Relaxed point defects in NdMg3 (Fm-3m)

Each is one defect in a periodic cell, named by the atoms that it adds and removes. Nearby atoms may have rearranged, and its site needn't be the most stable one. Unless it was free, the lattice is the bulk crystal's, which may come from another functional.

One interstitial H atom (HMg6Nd2), relaxed in r2SCAN with the lattice free:
9
Lattice="-3.7084 0 3.7083 3.6059 0 3.606 0 7.5802 -0.0001" pbc="T T T"
Mg -1.782 1.881 1.917
Mg -1.782 5.707 1.917
Mg 0.02 0.004 3.721
Nd 0.021 3.794 3.72
Nd -3.636 0.004 3.771
Mg -3.636 3.794 3.771
H -1.829 0.004 5.57
Mg -1.833 2.012 5.574
Mg -1.833 5.576 5.574
